Relaxed point defects in Y3BiO6 (R-3)

Each is one defect in a periodic cell, named by the atoms that it adds and removes. Nearby atoms may have rearranged, and its site needn't be the most stable one. Unless it was free, the lattice is the bulk crystal's, which may come from another functional.

One interstitial Mg atom (Bi6MgO36Y18, charge -2), loosely relaxed in r2SCAN:
61
Lattice="4.8427 -8.3878 0 -4.8427 -8.3878 0 0 0 -11.4816" pbc="T T T"
Bi -4.753 -8.247 -11.37
O -1.262 -12.8 -10.793
O 2.073 -11.418 -10.804
O -0.869 -9.22 -10.768
Y 0.934 -7.76 -10.146
Y -2.442 -5.33 -10.071
Y 1.456 -3.626 -10.125
O 3.167 -8.018 -9.76
Bi 0.001 -11.136 -9.71
O 0.735 -1.529 -9.691
O -1.034 -6.909 -9.365
O 1.662 -5.744 -9.374
O -0.701 -4.006 -9.354
Y 3.368 -10.253 -9.268
Y -0.943 -14.421 -9.123
Y -2.354 -8.714 -9.016
O -3.83 -7.125 -8.66
O 0.833 -12.897 -8.556
O 1.166 -9.462 -8.559
O -1.973 -11.054 -8.444
Bi 0.005 -5.581 -7.76
Mg -4.744 -8.227 -7.257
O 3.709 -9.915 -7.103
O -1.015 -14.853 -6.937
O -2.708 -8.715 -6.794
Y 0.9 -13.451 -6.38
Y 1.54 -9.283 -6.365
Y -2.343 -10.877 -6.245
O 0.606 -7.188 -6.209
O -1.689 -5.367 -6.247
O 1.058 -4.261 -6.192
O 1.749 -11.42 -5.647
O -1.024 -12.565 -5.419
O -0.578 -9.617 -5.372
Y -0.898 -3.382 -5.361
Y -1.454 -7.492 -5.299
Y 2.343 -5.928 -5.319
Bi 0.016 -16.731 -4.59
O 2.539 -8.212 -4.607
O -3.489 -6.433 -4.58
O 0.904 -2.094 -4.621
Bi 0.084 -11.223 -3.888
O -0.947 -3.949 -3.231
O -1.198 -7.329 -3.074
O 2.061 -5.773 -3.112
O -1.658 -10.971 -2.421
Y 2.491 -8.156 -2.368
Y 0.89 -2.193 -2.397
Y -3.407 -6.541 -2.325
O 0.611 -12.832 -2.218
O 0.997 -9.896 -2.214
O 3.693 -9.938 -1.989
Bi -0.008 -5.619 -2.004
O -0.74 -15.193 -1.533
Y -1.501 -13.09 -1.496
Y 2.374 -11.577 -1.505
Y -0.902 -8.988 -1.463
O -3.108 -8.702 -1.523
O 0.897 -7.513 -0.829
O -2.034 -5.439 -0.787
O 1.173 -3.844 -0.836

One interstitial Mg atom (Bi6MgO36Y18, charge -4), loosely relaxed in r2SCAN:
61
Lattice="4.8427 -8.3878 0 -4.8427 -8.3878 0 0 0 -11.4816" pbc="T T T"
O -1.314 -12.821 -10.753
O -1 -9.17 -10.786
O 2.411 -11.406 -10.734
Y 0.854 -7.919 -10.185
Y 1.456 -3.704 -10.168
O 3.137 -8.23 -10.076
O -3.775 -7.111 -10.081
Y -2.309 -5.264 -10.049
O 0.596 -1.609 -9.793
O 1.593 -5.9 -9.711
Y -1.001 -14.546 -9.367
Y -2.461 -8.742 -9.169
O -1.072 -6.975 -9.241
Y 3.375 -10.302 -9.096
O -0.591 -4.077 -9.078
Bi 0.007 -11.22 -8.808
O 0.949 -13.3 -8.571
O -2.25 -11.077 -8.511
O 1.329 -9.271 -8.41
Bi 0.165 -5.759 -7.746
O -1.289 -14.431 -7.241
O -2.685 -8.737 -6.954
O 3.687 -10.141 -6.906
O -1.645 -5.47 -6.465
Y 0.771 -13.426 -6.355
Y -2.168 -11.086 -6.283
Mg 0.406 -0.832 -6.308
Y 1.414 -9.391 -6.208
O 1.092 -4.381 -6.158
O 0.522 -7.289 -5.988
O 1.754 -11.538 -5.521
Y -0.909 -3.54 -5.4
Y 2.344 -6.043 -5.288
O -0.692 -9.666 -5.183
Y -1.541 -7.509 -5.245
O -1.039 -12.613 -5.141
O 0.927 -2.145 -4.896
O 2.457 -8.408 -4.52
Bi -0.083 -15.871 -4.417
O -3.128 -6.028 -4.413
Bi 0.144 -11.269 -3.78
O -0.83 -3.747 -3.178
O -1.133 -7.294 -3.013
O 2.046 -5.828 -3.021
Y 0.925 -2.133 -2.688
O -1.667 -10.961 -2.449
Y 2.457 -8.083 -2.361
Y -3.298 -6.433 -2.224
O 1.085 -9.88 -2.068
O 0.641 -12.769 -2.014
Bi 0.053 -5.583 -1.974
O 3.826 -9.771 -1.771
O -3.091 -8.647 -1.617
Y -1.481 -13.048 -1.39
Y 2.468 -11.51 -1.378
Y -0.901 -9.007 -1.449
O -0.713 -15.154 -1.201
O 0.83 -7.493 -0.864
O 1.185 -3.72 -0.907
O -1.981 -5.406 -0.749
Bi 0.027 -0.144 -0.047

One interstitial Mg atom (Bi6MgO36Y18, charge -3, atomic moments summing to 0.7 μB), loosely relaxed in r2SCAN:
61
Lattice="4.8427 -8.3878 0 -4.8427 -8.3878 0 0 0 -11.4816" pbc="T T T"
O -1.24 -12.725 -10.698
O 2.246 -11.4 -10.665
O -0.919 -9.309 -10.711
Y 0.891 -7.887 -10.166
Y 1.431 -3.689 -10.15
O 3.142 -8.23 -10.043
O -3.763 -7.114 -10.036
Y -2.316 -5.292 -10.023
O 0.593 -1.611 -9.779
O 1.637 -5.87 -9.706
Y -0.987 -14.556 -9.33
O -1.057 -7 -9.267
Bi -0.015 -11.224 -9.222
Y 3.363 -10.305 -9.071
Y -2.456 -8.753 -9.135
O -0.608 -4.074 -9.102
O 0.905 -13.252 -8.583
O -2.214 -11.078 -8.514
O 1.299 -9.329 -8.442
Bi 0.157 -5.76 -7.733
O -1.257 -14.535 -7.214
O 3.679 -10.121 -6.897
O -2.706 -8.728 -6.941
O -1.655 -5.489 -6.478
Y 0.791 -13.49 -6.365
Y -2.214 -11.062 -6.292
Mg 0.377 -0.791 -6.29
Y 1.448 -9.359 -6.234
O 1.072 -4.382 -6.168
O 0.532 -7.273 -5.995
O 1.703 -11.542 -5.648
Y -0.933 -3.534 -5.404
O -0.661 -9.688 -5.258
Y 2.356 -6.037 -5.284
O -1.024 -12.599 -5.237
Y -1.525 -7.52 -5.229
O 0.91 -2.144 -4.899
O 2.473 -8.393 -4.516
Bi -0.072 -15.86 -4.361
O -3.101 -6.027 -4.394
Bi 0.149 -11.278 -3.823
O -0.857 -3.727 -3.175
O -1.122 -7.321 -2.997
O 2.057 -5.814 -3.009
Y 0.916 -2.122 -2.679
O -1.662 -10.957 -2.487
Y 2.451 -8.08 -2.346
Y -3.274 -6.426 -2.196
O 1.081 -9.885 -2.098
O 0.64 -12.764 -2.016
Bi 0.056 -5.575 -1.98
O 3.816 -9.775 -1.714
O -3.069 -8.649 -1.563
Y -1.475 -13.034 -1.385
Y -0.886 -9.026 -1.43
Y 2.442 -11.505 -1.349
O -0.73 -15.129 -1.153
O 1.208 -3.732 -0.896
O 0.811 -7.499 -0.847
O -1.971 -5.371 -0.722
Bi 0.027 -0.131 -0.021

One interstitial Mg atom (Bi6MgO36Y18, charge -1, atomic moments summing to 0.8 μB), loosely relaxed in r2SCAN:
61
Lattice="4.8427 -8.3878 0 -4.8427 -8.3878 0 0 0 -11.4816" pbc="T T T"
Bi 4.79 -8.424 -11.457
O 2.057 -11.427 -10.751
O -0.717 -9.382 -10.762
O -1.222 -12.869 -10.736
Y 0.96 -7.84 -10.115
Y -2.358 -5.318 -10.118
Y 1.451 -3.731 -10.077
O -3.802 -7.068 -9.931
O 0.622 -1.619 -9.885
O 3.166 -8.169 -9.763
Bi 0.022 -11.218 -9.594
O -1.026 -6.996 -9.452
Y -2.385 -8.759 -9.262
O 1.702 -5.836 -9.27
O -0.659 -4.049 -9.282
Y -0.91 -14.513 -9.143
Y 3.331 -10.369 -9.128
O 0.919 -13.114 -8.501
O -2.059 -11.025 -8.523
O 1.187 -9.525 -8.468
Bi -0.043 -5.674 -7.699
O -2.814 -8.581 -7.131
O -0.794 -15.009 -7
O 3.725 -10.042 -6.987
Mg -4.809 -8.418 -7.012
Y 0.909 -13.414 -6.292
Y -2.402 -10.886 -6.32
Y 1.481 -9.29 -6.255
O 1.043 -4.322 -6.279
O 0.579 -7.205 -6.135
O -1.689 -5.361 -6.138
O -1.07 -12.568 -5.576
O 1.72 -11.402 -5.46
O -0.69 -9.628 -5.433
Y -1.549 -7.505 -5.267
Y 2.406 -5.992 -5.345
Y -0.877 -3.394 -5.295
O 2.533 -8.177 -4.632
O -3.584 -6.281 -4.479
O 0.997 -2.336 -4.539
Bi -4.472 -8.473 -4.413
Bi -0.018 -11.249 -3.882
O -1.209 -7.325 -3.06
O 2.133 -5.778 -3.125
O -0.895 -3.768 -3.071
Y 2.524 -8.109 -2.462
O 1.072 -9.881 -2.373
O -1.669 -10.945 -2.253
Y -3.359 -6.505 -2.305
Y 0.938 -2.259 -2.326
O 0.627 -12.775 -2.177
Bi 0.03 -5.623 -2.006
O -0.658 -15.169 -1.476
Y 2.378 -11.545 -1.462
O 3.776 -9.827 -1.511
Y -0.844 -8.989 -1.45
Y -1.471 -13.094 -1.439
O -3.037 -8.653 -1.235
O 0.943 -7.524 -0.837
O -1.998 -5.406 -0.816
O 1.198 -3.939 -0.795

One interstitial Mg atom (Bi16MgO96Y48, charge +1, atomic moments summing to 0.8 μB), relaxed in r2SCAN:
161
Lattice="9.6854 5.5919 7.6544 -9.6854 5.5919 7.6544 0 -11.1838 7.6544" pbc="T T T"
Bi 0 -0.001 0.024
Mg -0.001 0 4.214
O -1.113 -1.571 4.534
O 1.916 -0.179 4.532
O -0.803 1.75 4.531
Y 2.442 -2.458 5.197
Y -3.351 -0.886 5.197
Y 0.906 3.345 5.197
O 1.034 -4.237 5.317
O -4.186 1.223 5.319
O 3.151 3.014 5.319
O -3.091 -2.992 5.966
O 4.136 -1.181 5.966
O -1.046 4.173 5.966
Y -0.893 -3.365 6.228
Y 3.361 0.908 6.229
Y -2.467 2.456 6.229
O 1.003 -2.03 6.989
Bi 0 0 6.997
O -2.259 0.149 6.989
O 1.256 1.882 6.989
Bi 4.736 -2.761 7.687
Bi -4.76 -2.72 7.687
Bi 0.023 5.481 7.687
O -1.233 -7.269 8.416
O -0.9 -3.643 8.439
O 3.606 1.043 8.439
O -2.705 2.602 8.439
O 6.912 2.567 8.416
O -5.68 4.702 8.416
O 2.09 -5.779 8.458
O -6.051 1.08 8.458
O 3.961 4.7 8.459
Y -3.406 -6.461 9.05
Y 7.297 0.281 9.049
Y 2.476 -8.059 9.089
Y -8.219 1.884 9.089
Y -3.894 6.18 9.051
Y 5.741 6.175 9.09
O -4.199 -4.358 9.243
Y 0.921 -2.276 9.232
O 5.873 -1.458 9.243
Y -2.432 0.34 9.233
Y 1.51 1.936 9.233
O -1.676 5.815 9.243
O 1.048 -9.848 9.336
O -9.054 4.017 9.341
O 8.006 5.831 9.341
O 3.135 -2.578 9.434
O -3.801 -1.426 9.434
O 0.665 4.005 9.434
Bi -0.019 -5.584 9.544
Bi -4.826 2.809 9.544
Bi 4.845 2.776 9.545
O -3.176 -8.599 9.886
O 9.034 1.549 9.887
O -5.86 7.05 9.889
Y -0.953 -8.874 10.007
O 4.208 -6.81 9.957
O -1.058 -1.36 10.005
O -8.003 -0.239 9.959
O 1.707 -0.235 10.004
O -0.649 1.596 10.005
Y 8.161 3.61 10.009
Y -7.208 5.264 10.008
O 3.793 7.051 9.959
Y 3.371 -4.717 10.121
Y -2.467 -3.125 10.123
Y -5.77 -0.56 10.12
Y 3.94 -0.575 10.124
Y -1.472 3.7 10.123
Y 2.4 5.277 10.121
O 0.826 -7.436 10.66
O -2.066 -5.424 10.708
O 5.729 0.922 10.707
O -6.854 3.003 10.659
O 6.027 4.435 10.66
O -3.664 4.499 10.707
O 1.152 -3.964 10.777
O -4.01 0.985 10.777
O 2.856 2.981 10.777
Bi -4.856 -8.341 11.484
Bi 9.651 -0.035 11.484
Bi -4.797 8.376 11.484
Bi 0 -0.001 11.558
O -6.05 -4.51 12.257
O 3.629 -4.507 12.309
O -2.723 -3.027 12.324
O 6.931 -2.985 12.257
O -5.717 -0.889 12.308
O 3.983 -0.845 12.324
O -1.259 3.874 12.324
O 2.087 5.396 12.308
O -0.881 7.493 12.257
Y -2.352 -5.294 12.921
Y 7.296 -5.26 12.916
Y -8.203 -3.689 12.917
Y 5.759 0.61 12.921
Y -3.409 4.683 12.92
Y 0.906 8.948 12.916
Y 1.469 -3.723 12.971
Y -3.96 0.589 12.971
Y 2.489 3.134 12.971
O -3.778 -7.046 13.128
O 5.894 -7.034 13.085
O -9.039 -1.588 13.085
O 0.645 -1.612 13.117
O -1.719 0.248 13.116
O 7.99 0.251 13.127
O 1.073 1.364 13.116
O -4.213 6.795 13.126
O 3.144 8.621 13.083
Bi -4.827 -2.807 13.398
Bi 4.844 -2.777 13.398
Bi -0.018 5.583 13.4
O 1.7 -5.863 13.743
O -5.929 1.46 13.741
O 4.227 4.405 13.74
O -7.997 -5.827 13.77
O 9.044 -4.013 13.77
O -1.048 9.839 13.769
Y -5.745 -6.158 13.887
Y 3.935 -6.182 13.906
O -0.632 -4.048 13.883
Y -1.46 -1.911 13.939
Y 8.205 -1.897 13.888
Y -7.321 -0.317 13.906
Y 2.385 -0.309 13.939
O 3.821 1.477 13.884
Y -0.925 2.22 13.938
O -3.19 2.572 13.882
Y 3.385 6.499 13.905
Y -2.46 8.054 13.888
O -3.973 -4.673 14.517
O 5.712 -4.672 14.549
O -6.902 -2.61 14.548
O 2.807 -2.586 14.538
O -3.643 -1.139 14.537
O 6.033 -1.104 14.516
O 0.835 3.724 14.538
O -2.062 5.777 14.516
O 1.189 7.284 14.548
O -1.169 -1.631 16.127
O 1.996 -0.197 16.127
O -0.828 1.827 16.126
Y 2.459 -2.473 16.729
Y -3.371 -0.894 16.729
Y 0.911 3.366 16.73
O 1.06 -4.278 16.794
O -4.233 1.22 16.795
O 3.173 3.055 16.796
Bi -0.001 0 17.291
O -3.11 -3.028 17.498
O 4.176 -1.18 17.498
O -1.068 4.207 17.497
Y -0.887 -3.38 17.704
Y 3.37 0.922 17.705
Y -2.484 2.458 17.705
O 0.895 -1.964 18.367
O -2.149 0.205 18.367
O 1.251 1.757 18.368

One interstitial Fe atom (Bi6FeO36Y18, charge +2, atomic moments summing to 3.8 μB), loosely relaxed in r2SCAN:
61
Lattice="4.8427 -8.3878 0 -4.8427 -8.3878 0 0 0 -11.4816" pbc="T T T"
O -1.19 -12.819 -10.688
O 1.892 -11.401 -10.684
O -0.908 -9.333 -10.689
Y 1.489 -3.772 -10.199
Y 0.854 -7.777 -10.133
O 3.1 -8.116 -10.048
Y -2.412 -5.276 -10.05
O -3.81 -7.022 -9.878
O 0.571 -1.616 -9.699
Bi -0.075 -11.192 -9.515
Y 3.136 -10.201 -9.253
O -1.08 -6.914 -9.297
O 1.674 -5.813 -9.294
Y -0.925 -14.568 -9.075
Y -2.466 -8.656 -9.056
O -0.632 -3.92 -9.12
O 0.844 -13.068 -8.446
O 1.189 -9.391 -8.426
O -2.321 -11.017 -8.333
Fe 0.508 -2.53 -7.845
Bi -0.007 -5.653 -7.652
O 3.817 -10.158 -7.026
O -0.854 -14.894 -6.87
O -2.696 -8.571 -6.831
Y 0.938 -13.372 -6.264
O 1.006 -4.08 -6.283
Y 1.485 -9.222 -6.221
Y -2.234 -10.814 -6.059
O -1.673 -5.347 -6.05
O 0.686 -7.112 -5.997
Bi -4.776 -8.31 -5.692
O 1.759 -11.358 -5.513
O -1.01 -12.546 -5.373
O -0.536 -9.533 -5.311
Y -1.429 -7.449 -5.194
Y 2.427 -5.906 -5.233
Y -0.923 -3.383 -5.194
O 2.835 -8.18 -4.615
O -3.644 -6.694 -4.599
O 0.905 -1.887 -4.608
Bi 0.113 -11.196 -3.788
O -1.208 -7.262 -3.013
O 2.131 -5.81 -3.043
O -0.882 -3.693 -3.033
Y 2.488 -8.079 -2.391
Y -3.343 -6.495 -2.383
Y 0.927 -2.22 -2.433
O -1.654 -10.965 -2.344
O 0.674 -12.794 -2.221
O 1.083 -9.84 -2.23
Bi 0.006 -5.607 -1.94
O -3.124 -8.639 -1.616
O -0.616 -15.223 -1.476
O 3.806 -9.753 -1.525
Y -1.437 -13.085 -1.449
Y 2.393 -11.518 -1.402
Y -0.905 -8.99 -1.431
O 0.833 -7.485 -0.829
O -2.022 -5.374 -0.755
O 1.246 -3.886 -0.846
Bi -4.792 -8.408 -0.023

One interstitial Fe atom (Bi6FeO36Y18, charge +4, atomic moments summing to 3.9 μB), loosely relaxed in r2SCAN:
61
Lattice="4.8427 -8.3878 0 -4.8427 -8.3878 0 0 0 -11.4816" pbc="T T T"
O -1.299 -12.915 -10.776
O 2.121 -11.449 -10.755
O -0.802 -9.194 -10.726
Y -2.407 -5.338 -10.055
Y 1.422 -3.652 -10.078
Y 0.975 -7.791 -10.032
Bi 0.004 -11.172 -9.73
O 0.554 -1.513 -9.676
O -3.835 -7.139 -9.544
O 3.269 -8.104 -9.448
O -0.978 -6.944 -9.161
O -0.687 -4.087 -9.172
Y -0.97 -14.294 -9.091
Y 3.233 -10.457 -9.122
Y -2.284 -8.776 -9.122
O 1.653 -5.743 -9.147
O 0.833 -12.968 -8.498
O -1.986 -11.003 -8.528
O 1.151 -9.599 -8.518
Fe 4.785 -8.35 -8.101
Bi -0.001 -5.585 -7.656
O -0.621 -15.18 -6.965
O 3.799 -9.732 -7
O -3.192 -8.656 -7.011
Y 0.955 -13.379 -6.288
Y -2.382 -10.897 -6.318
Y 1.445 -9.267 -6.312
O 0.646 -7.13 -6.196
O -1.644 -5.365 -6.173
O 1.015 -4.271 -6.183
O -0.717 -9.545 -5.565
O -1.05 -12.62 -5.548
O 1.781 -11.369 -5.499
Bi -4.824 -8.392 -5.261
Y -1.432 -7.47 -5.201
Y 2.36 -5.91 -5.223
Y -0.887 -3.397 -5.194
O 2.648 -8.15 -4.633
O -3.519 -6.615 -4.622
O 0.914 -2.029 -4.603
Bi -0.005 -11.169 -3.852
O 2.011 -5.767 -3.056
O -1.179 -7.304 -3.031
O -0.846 -3.753 -3.029
Y 2.417 -8.061 -2.407
Y -3.338 -6.454 -2.389
Y 0.939 -2.265 -2.373
O 0.637 -12.744 -2.349
O -1.663 -10.929 -2.287
O 1.049 -9.862 -2.311
Bi 0.012 -5.594 -1.851
O -0.62 -15.214 -1.615
Y -1.48 -13.081 -1.476
Y 2.382 -11.537 -1.456
O 3.813 -9.717 -1.539
Y -0.877 -8.953 -1.428
O -3.174 -8.625 -1.436
O -2.13 -5.443 -0.755
O 1.181 -3.861 -0.779
O 0.974 -7.501 -0.734
Bi 4.808 -8.361 -0.065

One interstitial Fe atom (Bi6FeO36Y18, atomic moments summing to 3.8 μB), loosely relaxed in r2SCAN:
61
Lattice="4.8427 -8.3878 0 -4.8427 -8.3878 0 0 0 -11.4816" pbc="T T T"
O -1.21 -12.817 -10.74
O 2.007 -11.416 -10.747
O -0.825 -9.309 -10.734
Y 0.908 -7.803 -10.105
Y -2.38 -5.28 -10.109
Y 1.459 -3.688 -10.109
O 3.132 -8.143 -9.971
O -3.786 -7.034 -9.904
O 0.638 -1.598 -9.94
Bi -0.009 -11.177 -9.587
O -1.047 -6.95 -9.293
O 1.704 -5.814 -9.286
O -0.661 -4.008 -9.322
Y -0.915 -14.516 -9.172
Y 3.339 -10.312 -9.201
Y -2.446 -8.721 -9.129
O 0.877 -13.077 -8.497
O -2.097 -10.987 -8.482
O 1.231 -9.474 -8.495
Bi -0.002 -5.581 -7.72
O -0.811 -14.954 -6.998
O 3.74 -10.046 -7.02
O -2.816 -8.543 -6.964
Fe 4.78 -8.415 -7.046
Y 0.923 -13.417 -6.306
Y -2.39 -10.843 -6.29
Y 1.485 -9.273 -6.301
O 0.638 -7.168 -6.175
O -1.677 -5.342 -6.143
O 1.069 -4.263 -6.135
O -1.038 -12.558 -5.496
O 1.736 -11.394 -5.502
O -0.647 -9.589 -5.49
Y -1.472 -7.481 -5.319
Y 2.38 -5.927 -5.308
Y -0.885 -3.381 -5.301
O 2.536 -8.211 -4.555
O -3.543 -6.513 -4.579
O 0.98 -2.073 -4.562
Bi 4.833 -8.392 -4.519
Bi 0.014 -11.182 -3.885
O -1.209 -7.314 -3.1
O 2.104 -5.776 -3.101
O -0.892 -3.679 -3.096
Y -3.36 -6.481 -2.363
O 0.636 -12.767 -2.297
O -1.678 -10.943 -2.306
O 1.055 -9.85 -2.273
Y 2.45 -8.061 -2.343
Y 0.918 -2.235 -2.348
Bi 0 -5.596 -2.012
O -0.664 -15.131 -1.476
Y -1.469 -13.058 -1.454
Y 2.361 -11.526 -1.451
O 3.757 -9.786 -1.468
O -3.082 -8.636 -1.497
Y -0.889 -8.972 -1.448
O 0.842 -7.454 -0.822
O -2.04 -5.402 -0.824
O 1.199 -3.924 -0.825
Bi -4.828 -8.381 -0.003

One interstitial Fe atom (Bi6FeO36Y18, charge -2, atomic moments summing to 3.8 μB), loosely relaxed in r2SCAN:
61
Lattice="4.8427 -8.3878 0 -4.8427 -8.3878 0 0 0 -11.4816" pbc="T T T"
Bi -4.639 -8.141 -11.435
O 2.05 -11.325 -10.773
O -1.16 -12.801 -10.733
O -0.771 -9.404 -10.7
O 0.961 -1.688 -10.267
O 2.959 -7.988 -10.247
Y -2.314 -5.161 -10.183
Y 1.55 -3.724 -10.158
Y 0.84 -7.765 -10.124
Bi 0.062 -11.191 -9.567
O -0.617 -3.898 -9.421
Y 3.535 -10.047 -9.349
O -1.211 -6.928 -9.334
O 1.654 -5.818 -9.228
Y -2.478 -8.815 -9.095
Y -0.969 -14.662 -9.026
O -4.662 -8.188 -8.677
O 0.949 -13.359 -8.584
O 1.303 -9.4 -8.548
O -2.019 -11 -8.427
Bi -0.061 -5.515 -7.743
O 3.639 -10.173 -7.055
Fe 0.257 -0.562 -6.966
O -1.048 -14.593 -6.861
O -2.652 -8.604 -6.829
Y 1.524 -9.246 -6.355
Y 0.854 -13.437 -6.314
O 0.613 -7.124 -6.257
Y -2.344 -10.844 -6.234
O 1.033 -4.234 -6.166
O -1.703 -5.332 -6.131
O 1.682 -11.403 -5.589
O -0.566 -9.564 -5.473
O -1.052 -12.463 -5.283
Y -1.439 -7.458 -5.306
Y 2.32 -5.876 -5.298
Y -0.931 -3.368 -5.334
O 2.459 -8.198 -4.55
O -3.53 -6.474 -4.612
O 0.941 -2.01 -4.575
Bi 4.764 -8.284 -4.529
Bi 0.078 -11.1 -3.879
O -0.916 -3.753 -3.175
O -1.197 -7.323 -3.115
O 2.147 -5.756 -3.071
Y -3.327 -6.43 -2.384
O 0.671 -12.727 -2.304
O -1.658 -10.912 -2.336
Y 2.48 -8.048 -2.276
Y 0.901 -2.186 -2.344
O 1.028 -9.784 -2.132
Bi 0.032 -5.568 -2.065
O 3.735 -9.807 -1.854
O -0.616 -15.089 -1.571
O -3.092 -8.599 -1.613
Y -1.419 -13.032 -1.48
Y 2.39 -11.459 -1.499
Y -0.91 -8.947 -1.425
O -1.975 -5.319 -0.872
O 1.235 -3.96 -0.878
O 0.748 -7.395 -0.818

One interstitial Fe atom (Bi6FeO36Y18, charge -4, atomic moments summing to 3.8 μB), loosely relaxed in r2SCAN:
61
Lattice="4.8427 -8.3878 0 -4.8427 -8.3878 0 0 0 -11.4816" pbc="T T T"
Bi -4.727 -8.269 -11.442
O -1.109 -12.833 -10.708
O 1.856 -11.456 -10.715
O -0.906 -9.281 -10.645
Y 1.485 -3.667 -10.174
Y 0.909 -7.794 -10.055
Y -2.44 -5.314 -10.099
O 3.174 -8.11 -9.981
O 0.717 -1.541 -9.986
O -0.67 -3.987 -9.682
O -3.77 -7.06 -9.609
Bi -0.022 -11.189 -9.507
Y 3.372 -10.3 -9.388
O 1.747 -5.811 -9.392
O -1.026 -6.923 -9.2
Y -0.92 -14.529 -9.08
Y -2.437 -8.728 -9.02
O 1.313 -9.498 -8.542
O 0.82 -13.035 -8.449
O -2.173 -11.001 -8.419
Bi 0.065 -5.419 -7.788
O -1.012 -1.754 -7.267
O -0.854 -14.92 -6.937
O -2.91 -8.542 -6.873
Fe 4.756 -8.474 -6.89
O 0.729 -7.109 -6.551
O -1.67 -5.293 -6.45
Y 1.574 -9.263 -6.33
Y 0.942 -13.405 -6.225
Y -2.355 -10.809 -6.213
O 1.142 -4.22 -6.15
O -0.559 -9.518 -5.753
O 1.776 -11.396 -5.506
O -0.999 -12.519 -5.377
Y -1.401 -7.387 -5.378
Y 2.333 -5.92 -5.249
Y -0.812 -3.403 -5.221
O -3.221 -6.306 -4.619
O 1.177 -2.156 -4.452
Bi 4.312 -8.795 -4.405
O 2.031 -8.033 -4.411
Bi 0.06 -11.058 -3.852
O -1.254 -7.664 -3.172
O 2.228 -5.692 -3.023
O -0.94 -3.537 -2.994
Bi -0.047 -5.668 -2.859
O 0.613 -12.739 -2.504
Y -3.46 -6.58 -2.524
O -1.589 -10.907 -2.258
Y 0.929 -2.232 -2.263
Y 2.411 -8.072 -2.19
O 1.114 -9.944 -2.12
O -0.689 -15.134 -1.494
O -3.11 -8.67 -1.513
Y -1.452 -13.015 -1.443
Y 2.367 -11.642 -1.387
Y -0.867 -8.952 -1.377
O 3.779 -9.831 -1.046
O -2.496 -5.512 -0.76
O 1.382 -3.791 -0.806
O 0.896 -7.645 -0.708

One interstitial Fe atom (Bi6FeO36Y18, charge -3, atomic moments summing to 2.9 μB), loosely relaxed in r2SCAN:
61
Lattice="4.8427 -8.3878 0 -4.8427 -8.3878 0 0 0 -11.4816" pbc="T T T"
Bi 0.045 -0.087 -11.358
O 2.036 -11.398 -10.769
O -1.209 -12.838 -10.659
O -0.848 -9.311 -10.743
Y 0.934 -7.782 -10.185
Y -2.4 -5.274 -10.185
Y 1.466 -3.608 -10.017
O 3.13 -8.15 -9.933
O -3.785 -7.037 -9.897
Bi -0.004 -11.195 -9.611
O -1.021 -6.9 -9.42
O 1.699 -5.79 -9.358
O -0.67 -3.989 -9.407
O 0.6 -1.492 -9.355
Y -0.926 -14.557 -9.08
Y 3.258 -10.336 -9.13
Y -2.335 -8.663 -9.09
O 0.869 -13.068 -8.504
O 1.178 -9.458 -8.5
O -1.949 -10.954 -8.444
Bi -0.013 -5.581 -7.796
Fe 0.335 -0.773 -7.313
O 3.552 -10.229 -6.962
O -1.01 -14.698 -6.931
O -2.635 -8.497 -6.941
O 0.648 -7.206 -6.351
Y 0.838 -13.438 -6.301
Y 1.483 -9.308 -6.289
O -1.747 -5.355 -6.313
O 1.08 -4.2 -6.309
Y -2.342 -10.815 -6.247
O 1.685 -11.474 -5.487
O -1.096 -12.502 -5.397
O -0.606 -9.55 -5.409
Y -1.398 -7.396 -5.297
Y 2.285 -5.886 -5.327
Y -0.901 -3.455 -5.341
Bi 4.797 -8.316 -4.742
O 2.48 -8.208 -4.58
O -3.503 -6.468 -4.579
O 0.958 -2.041 -4.593
Bi 0.011 -11.209 -3.837
O -1.328 -7.435 -3.062
O 2.403 -5.805 -3.061
O -0.979 -3.501 -3.12
Bi 0.04 -5.583 -2.787
O -1.683 -10.904 -2.335
O 1.082 -9.889 -2.263
Y 2.525 -8.1 -2.305
Y -3.448 -6.526 -2.309
Y 0.895 -2.138 -2.344
O 0.519 -12.795 -2.242
Y 2.365 -11.579 -1.452
Y -1.556 -13.025 -1.361
O 3.748 -9.771 -1.423
Y -0.852 -8.939 -1.446
O -3.102 -8.616 -1.431
O -0.649 -15.213 -1.177
O 0.949 -7.619 -0.833
O -2.26 -5.405 -0.835
O 1.325 -3.534 -0.658
